Relaxed surfaces of HgZn3S4 (P63mc)

Miller indices refer to the conventional cell with roughly a = 7.8 Å, c = 6.4 Å. A slab's termination, or an adsorbate's site, needn't be the most stable one. Unless it was free, the lattice is the bulk crystal's, which may come from another functional.

A (11-22) slab (10 Hg, 40 S and 30 Zn atoms), relaxed in r2SCAN+rVV10 with the first 32 atoms held:
80
Lattice="10.0399 0 0 0 13.4202 0 0 0 27.6115" pbc="T T F"
S 5.576 8.828 11.412
S 0.556 11.302 11.412
Zn 3.506 1.1 11.997
Zn 8.526 5.611 11.997
Zn 3.557 7.81 11.956
Zn 8.576 12.321 11.956
S 9.18 1.059 12.578
S 4.16 5.651 12.578
S 9.022 7.769 12.709
S 4.002 12.361 12.709
Hg 7.009 2.237 13.15
Hg 1.989 4.473 13.15
Zn 7.056 8.909 13.209
Zn 2.037 11.221 13.209
S 2.415 8.947 13.668
S 7.435 11.183 13.668
S 2.586 2.118 13.875
S 7.606 4.592 13.875
Zn 0.567 1.1 14.42
Zn 5.587 5.611 14.42
Zn 0.517 7.81 14.461
Zn 5.536 12.321 14.461
S 6.19 7.769 15.042
S 1.17 12.361 15.042
S 6.032 1.059 15.172
S 1.012 5.651 15.172
Hg 4.019 8.947 15.614
Hg 9.039 11.183 15.614
Zn 4.067 2.199 15.672
Zn 9.087 4.511 15.672
S 9.465 2.237 16.132
S 4.445 4.473 16.132
S 5.176 7.999 7.63
S 0.156 12.131 7.63
Zn 9.515 0.636 8.225
Zn 4.495 6.074 8.225
S 8.474 8.873 8.636
S 3.454 11.257 8.636
Zn 3.473 9.034 8.712
Zn 8.493 11.097 8.712
S 8.597 2.425 8.963
S 3.577 4.285 8.963
Zn 6.644 7.811 9.566
Zn 1.624 12.319 9.566
Zn 6.988 1.219 9.969
Zn 1.968 5.491 9.969
S 2.091 1.108 10.121
S 7.111 5.602 10.121
S 2.131 7.759 10.084
S 7.151 12.371 10.084
Hg 9.873 8.971 10.668
Hg 4.853 11.16 10.668
Zn 0.168 2.15 10.753
Zn 5.188 4.56 10.753
S 5.41 2.248 11.219
S 0.39 4.462 11.219
S 9.665 8.803 16.354
S 4.645 11.327 16.354
Zn 7.577 7.852 16.864
Zn 2.557 12.279 16.864
Zn 7.594 0.968 16.975
Zn 2.574 5.743 16.975
S 3.216 1.051 17.572
S 8.236 5.659 17.572
S 3.211 7.789 17.68
S 8.231 12.341 17.68
Hg 1.163 2.707 17.756
Hg 6.182 4.003 17.756
Zn 1.276 8.894 18.084
Zn 6.296 11.236 18.084
S 6.366 8.958 18.583
S 1.346 11.173 18.583
Zn 5.066 0.745 18.905
Zn 0.046 5.965 18.905
S 6.892 2.068 18.96
S 1.873 4.642 18.96
Hg 8.398 8.709 19.67
Hg 3.378 11.421 19.67
S 0.472 7.845 20.127
S 5.492 12.285 20.127

A (10-10) slab (4 Hg, 16 S and 12 Zn atoms), relaxed in r2SCAN+rVV10:
32
Lattice="6.3848 0 0 0 7.7481 0 0 0 25.3235" pbc="T T F"
S 0.844 0 6.939
S 0.506 3.874 6.951
Hg 2.817 3.874 7.55
Zn 2.921 0 7.692
Zn 0.098 1.874 8.069
Zn 0.098 5.874 8.069
S 4.112 1.852 8.279
S 4.112 5.897 8.279
S 0.924 1.816 10.303
S 0.924 5.932 10.303
Zn 3.254 1.907 10.475
Zn 3.254 5.841 10.475
Hg 0.016 3.874 11.444
Zn 0.065 0 11.466
S 4.115 0 11.478
S 3.867 3.874 11.584
S 0.674 0 13.739
S 0.923 3.874 13.846
Hg 3.209 0 13.88
Zn 3.257 3.874 13.857
Zn 0.062 1.967 14.848
Zn 0.062 5.781 14.848
S 4.116 2.058 15.02
S 4.116 5.69 15.02
S 0.919 2.023 17.044
S 0.919 5.726 17.044
Zn 3.29 2 17.254
Zn 3.29 5.748 17.254
Zn 6.113 3.874 17.632
Hg 6.009 0 17.773
S 3.699 0 18.373
S 4.037 3.874 18.385

A (11-20) slab (6 Hg, 24 S and 18 Zn atoms), relaxed in r2SCAN+rVV10:
48
Lattice="6.3848 0 0 0 13.4202 0 0 0 25.6971" pbc="T T F"
S 0.878 1.199 6.999
S 4.071 12.221 6.999
Zn 2.983 0.682 7.556
Zn 6.176 12.738 7.556
Zn 0.113 2.288 8.9
S 0.547 4.557 8.866
S 3.739 8.863 8.866
Zn 3.306 11.132 8.9
S 4.125 2.106 8.971
S 0.932 11.314 8.971
Hg 2.877 4.241 9.357
Hg 6.07 9.179 9.357
S 0.937 1.08 10.785
S 4.129 12.34 10.785
Zn 3.279 1.078 10.916
Zn 0.053 5.55 10.881
Zn 3.245 7.87 10.881
Zn 0.087 12.342 10.916
S 4.105 5.674 10.991
S 0.913 7.747 10.991
Hg 0.038 2.252 12.849
S 3.877 2.262 12.849
S 0.921 4.627 12.849
Zn 3.259 4.557 12.849
S 4.114 8.793 12.849
Zn 0.066 8.863 12.849
S 0.685 11.159 12.849
Hg 3.231 11.168 12.849
S 4.105 5.674 14.706
S 0.913 7.747 14.706
Zn 3.279 1.078 14.781
Zn 0.053 5.55 14.816
Zn 3.245 7.87 14.816
Zn 0.087 12.342 14.781
S 0.937 1.08 14.912
S 4.129 12.34 14.912
Hg 2.877 4.241 16.341
Hg 6.07 9.179 16.341
S 4.125 2.106 16.726
S 0.932 11.314 16.726
Zn 0.113 2.288 16.797
S 0.547 4.557 16.831
S 3.739 8.863 16.831
Zn 3.306 11.132 16.797
Zn 2.983 0.682 18.141
Zn 6.176 12.738 18.141
S 0.878 1.199 18.698
S 4.071 12.221 18.698

A (21-30) slab (10 Hg, 40 S and 30 Zn atoms), relaxed in r2SCAN+rVV10:
80
Lattice="6.3848 0 0 0 20.4996 0 0 0 26.0203" pbc="T T F"
S 0.914 3.857 6.92
S 0.861 13.973 7.021
S 3.776 1.329 7.535
S 4.069 11.617 7.481
Zn 2.977 3.426 7.644
Zn 2.969 13.574 7.659
Hg 6.114 1.929 7.783
Zn 6.187 12.221 7.944
S 0.888 7.278 8.036
S 0.535 17.628 8.227
Zn 0.136 5.197 8.646
S 4.135 5.183 8.58
Zn 0.098 15.404 8.687
Zn 2.961 7.128 8.81
S 4.107 15.233 8.792
Hg 2.858 17.408 8.797
Zn 3.251 10.99 9.544
S 0.902 11.093 9.619
S 0.883 0.676 9.717
Zn 3.218 0.69 9.686
Hg 0.016 8.686 9.867
Zn 0.046 19.001 10.01
S 3.862 8.773 10.107
S 4.097 19.084 10.174
S 0.664 4.396 10.84
S 0.911 14.565 10.764
Hg 3.204 4.367 10.903
Zn 3.251 14.588 10.892
S 4.105 12.448 11.192
Zn 0.075 2.15 11.323
Zn 0.06 12.458 11.309
S 4.116 2.062 11.37
S 0.912 18.42 12.111
S 0.903 8.026 12.212
Zn 3.241 18.346 12.219
Zn 3.231 8.049 12.258
Zn 0.075 5.884 12.569
Hg 0.006 16.093 12.568
S 3.853 16.096 12.58
S 4.12 5.927 12.665
S 0.928 1.395 13.355
S 0.66 11.725 13.44
Zn 3.267 1.437 13.451
Hg 3.198 11.728 13.453
Zn 0.049 9.475 13.802
Zn 0.039 19.772 13.763
S 4.096 19.795 13.808
S 4.105 9.401 13.909
S 0.923 5.259 14.65
Zn 3.268 5.172 14.698
Zn 3.252 15.362 14.711
S 0.912 15.373 14.828
Hg 0.011 2.954 15.117
Zn 0.059 13.233 15.128
S 3.856 2.925 15.18
S 4.103 13.256 15.256
S 0.904 8.737 15.846
S 0.669 19.048 15.913
Zn 3.238 8.82 16.011
Hg 3.208 19.135 16.154
Zn 0.026 6.631 16.335
S 4.075 6.646 16.303
S 4.094 16.728 16.401
Zn 0.058 16.831 16.476
Zn 6.154 0.193 17.21
Hg 6.051 10.413 17.223
S 0.915 12.588 17.229
Zn 3.291 12.417 17.334
S 0.942 2.138 17.44
Zn 3.329 2.124 17.374
S 3.727 10.193 17.793
S 4.081 0.043 17.984
Zn 2.995 15.6 18.076
Hg 2.922 5.392 18.237
Zn 6.17 3.895 18.376
Zn 6.161 14.247 18.362
S 0.583 5.993 18.485
S 0.877 16.204 18.54
S 4.053 13.848 19
S 4.106 3.465 19.101
